Relaxed structures: Cmce LaOS(110) on P-3m1 SrZn2P2(0001)

2 cells of LaOS(110) on 6 of SrZn2P2(0001), with [1-10] along [1-100]; the film is strained by +3.0% and −2.5% in the plane and +0.0% along its normal. The learned potential PET-MAD placed the film on the substrate, for up to three pairs of terminations. DFT then relaxed up to 6 Å on each side of the interface, with the rest of the substrate held and the rest of the film rigid, and the same atoms of each slab alone.

The interface (28 La, 28 O, 48 P, 28 S, 24 Sr and 48 Zn atoms), relaxed in r2SCAN+rVV10:
204
Lattice="0 7.0461 0 -12.2042 0 0 0 0 60.48" pbc="T T F"
Zn -10.172 1.176 7.226
Zn -6.104 1.176 7.226
Zn -2.036 1.176 7.226
Zn -8.138 4.699 7.226
Zn -4.07 4.699 7.226
Zn -0.002 4.699 7.226
P -8.139 2.349 7.573
P -4.071 2.349 7.573
P -0.003 2.349 7.573
P -10.173 5.872 7.573
P -6.105 5.872 7.573
P -2.037 5.872 7.573
Sr -8.138 0.001 9.639
Sr -4.07 0.001 9.639
Sr -0.002 0.001 9.639
Sr -10.172 3.524 9.639
Sr -6.104 3.524 9.639
Sr -2.036 3.524 9.639
P -10.171 1.174 11.575
P -6.103 1.174 11.575
P -2.035 1.174 11.575
P -8.137 4.697 11.575
P -4.069 4.697 11.575
P -0.001 4.697 11.575
Zn -8.136 2.349 12.238
Zn -4.068 2.349 12.238
Zn 0 2.349 12.238
Zn -10.17 5.872 12.238
Zn -6.102 5.872 12.238
Zn -2.034 5.872 12.238
Zn -10.17 1.174 14.081
Zn -6.102 1.174 14.081
Zn -2.034 1.174 14.081
Zn -8.136 4.697 14.081
Zn -4.068 4.697 14.081
Zn 0 4.697 14.081
P -8.136 2.349 14.748
P -4.068 2.349 14.748
P 0 2.349 14.748
P -10.17 5.872 14.748
P -6.102 5.872 14.748
P -2.034 5.872 14.748
Sr -8.136 0 16.699
Sr -4.068 0 16.699
Sr 0 0 16.699
Sr -10.17 3.523 16.699
Sr -6.102 3.523 16.699
Sr -2.034 3.523 16.699
P -10.17 1.174 18.651
P -6.102 1.174 18.651
P -2.034 1.174 18.651
P -8.136 4.697 18.651
P -4.068 4.697 18.651
P 0 4.697 18.651
Zn -8.136 2.349 19.317
Zn -4.068 2.349 19.317
Zn 0 2.349 19.317
Zn -10.17 5.872 19.317
Zn -6.102 5.872 19.317
Zn -2.034 5.872 19.317
Zn -10.17 1.174 21.16
Zn -6.102 1.174 21.16
Zn -2.034 1.174 21.16
Zn -8.136 4.697 21.16
Zn -4.068 4.697 21.16
Zn 0 4.697 21.16
P -8.136 2.349 21.827
P -4.068 2.349 21.827
P 0 2.349 21.827
P -10.17 5.872 21.827
P -6.102 5.872 21.827
P -2.034 5.872 21.827
Sr -8.136 0 23.779
Sr -4.068 0 23.779
Sr 0 0 23.779
Sr -10.17 3.523 23.779
Sr -6.102 3.523 23.779
Sr -2.034 3.523 23.779
P -10.17 1.174 25.73
P -6.102 1.174 25.73
P -2.034 1.174 25.73
P -8.136 4.697 25.73
P -4.068 4.697 25.73
P 0 4.697 25.73
Zn -8.136 2.349 26.397
Zn -4.068 2.349 26.397
Zn 0 2.349 26.397
Zn -10.17 5.872 26.397
Zn -6.102 5.872 26.397
Zn -2.034 5.872 26.397
Zn -10.17 1.174 28.24
Zn -6.102 1.174 28.24
Zn -2.034 1.174 28.24
Zn -8.136 4.697 28.24
Zn -4.068 4.697 28.24
Zn 0 4.697 28.24
P -8.135 2.343 28.907
P -4.072 2.346 28.914
P -0.001 2.349 28.903
P -10.169 5.872 28.913
P -6.108 5.865 28.893
P -2.033 5.868 28.9
Sr -0.018 0.024 30.837
Sr -2.023 3.525 30.818
Sr -4.093 6.988 30.824
Sr -10.162 3.494 30.85
Sr -6.14 3.549 30.869
Sr -8.098 7.045 30.88
P -6.033 1.113 32.798
P -12.192 4.721 32.782
P -8.17 4.669 32.843
P -2.125 1.116 32.889
P -10.196 1.172 32.901
P -4.104 4.734 33.014
Zn -4.079 2.437 33.058
Zn -10.155 5.814 33.183
Zn -2.009 5.797 33.329
Zn -8.07 2.33 33.439
Zn -0.178 2.392 33.394
Zn -6.309 5.644 33.882
La -4.391 0.467 35.481
S -7.002 2.267 35.549
S -0.646 3.074 35.63
La -10.671 0.752 35.852
O -5.966 5.893 35.875
O -3.138 6.013 36.426
O -9.26 6.138 36.357
O -12.067 6.261 36.478
S -2.178 2.225 36.789
S -8.417 2.328 37.092
La -4.535 4.322 37.107
La -10.691 4.516 37.212
La -7.577 6.443 37.843
La -1.529 6.482 38.062
S -5.267 1.513 38.167
S -11.46 1.762 38.475
O -6.067 4.845 38.813
O -3.085 4.782 38.991
O -9.112 4.893 39.003
O -0.003 4.889 38.975
S -3.829 1.052 39.624
S -9.918 1.049 39.695
La -7.624 3.25 39.859
La -1.531 3.228 39.87
La -10.673 5.319 40.783
La -4.571 5.319 40.783
S -6.846 0.438 41.008
S -0.744 0.438 41.008
O -6.101 3.704 41.636
O 0.001 3.704 41.636
O -9.151 3.673 41.7
O -3.049 3.673 41.7
S -8.405 6.936 42.324
S -2.303 6.936 42.324
La -10.682 2.055 42.551
La -4.58 2.055 42.551
La -7.631 4.136 43.486
La -1.529 4.136 43.486
S -11.46 6.302 43.715
S -5.357 6.302 43.715
O -6.101 2.516 44.339
O 0.001 2.516 44.339
O -9.153 2.49 44.402
O -3.051 2.49 44.402
S -9.897 5.753 45.027
S -3.795 5.753 45.027
La -7.622 0.871 45.255
La -1.52 0.871 45.255
La -10.673 2.951 46.188
La -4.571 2.951 46.188
S -6.846 5.116 46.413
S -0.744 5.116 46.413
O -6.101 1.336 47.041
O 0.001 1.336 47.041
O -9.151 1.305 47.105
O -3.049 1.305 47.105
S -8.405 4.568 47.729
S -2.303 4.568 47.729
La -10.682 6.734 47.956
La -4.58 6.734 47.956
La -7.623 1.778 48.876
La -1.521 1.778 48.876
S -11.464 3.956 49.074
S -5.362 3.956 49.074
O -12.195 0.179 49.725
O -6.093 0.179 49.725
O -9.145 0.147 49.797
O -3.043 0.147 49.797
S -9.957 3.351 50.413
S -3.855 3.351 50.413
La -7.622 5.573 50.733
La -1.52 5.573 50.733
La -10.642 0.59 51.545
La -4.54 0.59 51.545
S -6.968 2.695 51.888
S -0.866 2.695 51.888
O -12.058 5.949 52.307
O -5.956 5.949 52.307
O -9.288 5.881 52.371
O -3.186 5.881 52.371
La -10.694 4.413 53.022
La -4.593 4.413 53.022
S -8.501 2.333 53.297
S -2.399 2.333 53.297

The strained slab of Cmce LaOS(110) alone (28 La, 28 O and 28 S atoms), relaxed in r2SCAN+rVV10:
84
Lattice="0 7.0461 0 -12.2042 0 0 0 0 32" pbc="T T F"
S -6.732 2.69 7.04
S -0.63 2.69 7.04
La -10.673 0.591 7.292
La -4.571 0.591 7.292
O -9.303 6.105 8.03
O -3.201 6.105 8.03
O -12.076 6.161 7.964
O -5.974 6.16 7.964
S -8.29 2.33 8.42
S -2.188 2.33 8.42
La -10.717 4.425 8.816
La -4.615 4.425 8.816
La -7.637 6.486 9.607
La -1.535 6.486 9.607
S -11.402 1.648 9.933
S -5.3 1.648 9.933
O -9.169 4.831 10.63
O -3.067 4.831 10.63
O -6.111 4.87 10.559
O -0.009 4.87 10.559
S -9.905 1.059 11.274
S -3.803 1.059 11.274
La -7.633 3.236 11.478
La -1.531 3.236 11.478
La -10.679 5.321 12.407
La -4.577 5.321 12.407
S -6.851 0.439 12.632
S -0.749 0.439 12.632
O -9.157 3.674 13.324
O -6.107 3.705 13.26
O -3.055 3.674 13.324
O -0.004 3.705 13.26
S -8.411 6.938 13.948
S -2.309 6.938 13.948
La -10.688 2.057 14.175
La -4.586 2.057 14.175
La -7.636 4.137 15.11
La -1.534 4.137 15.11
S -11.465 6.303 15.339
S -5.363 6.303 15.339
O -9.159 2.492 16.026
O -6.107 2.517 15.963
O -3.057 2.492 16.026
O -0.004 2.517 15.963
S -9.902 5.754 16.651
S -3.8 5.754 16.651
La -7.628 0.873 16.879
La -1.526 0.873 16.879
La -10.679 2.953 17.812
La -4.577 2.953 17.812
S -6.851 5.118 18.037
S -0.749 5.118 18.037
O -9.157 1.306 18.729
O -6.107 1.337 18.665
O -3.055 1.306 18.729
O -0.004 1.337 18.665
S -8.411 4.57 19.353
S -2.309 4.57 19.353
La -10.688 6.735 19.58
La -4.586 6.735 19.58
La -7.629 1.78 20.501
La -1.526 1.78 20.501
S -11.47 3.957 20.699
S -5.368 3.957 20.699
O -12.2 0.18 21.349
O -6.098 0.18 21.349
O -9.151 0.148 21.421
O -3.049 0.148 21.421
S -9.962 3.352 22.037
S -3.86 3.352 22.037
La -7.628 5.574 22.357
La -1.526 5.574 22.357
La -10.647 0.591 23.169
La -4.545 0.591 23.169
S -6.974 2.696 23.512
S -0.872 2.696 23.512
O -12.064 5.95 23.931
O -5.962 5.95 23.931
O -9.294 5.882 23.995
O -3.192 5.882 23.995
La -10.7 4.415 24.646
La -4.598 4.415 24.646
S -8.506 2.334 24.921
S -2.404 2.334 24.921
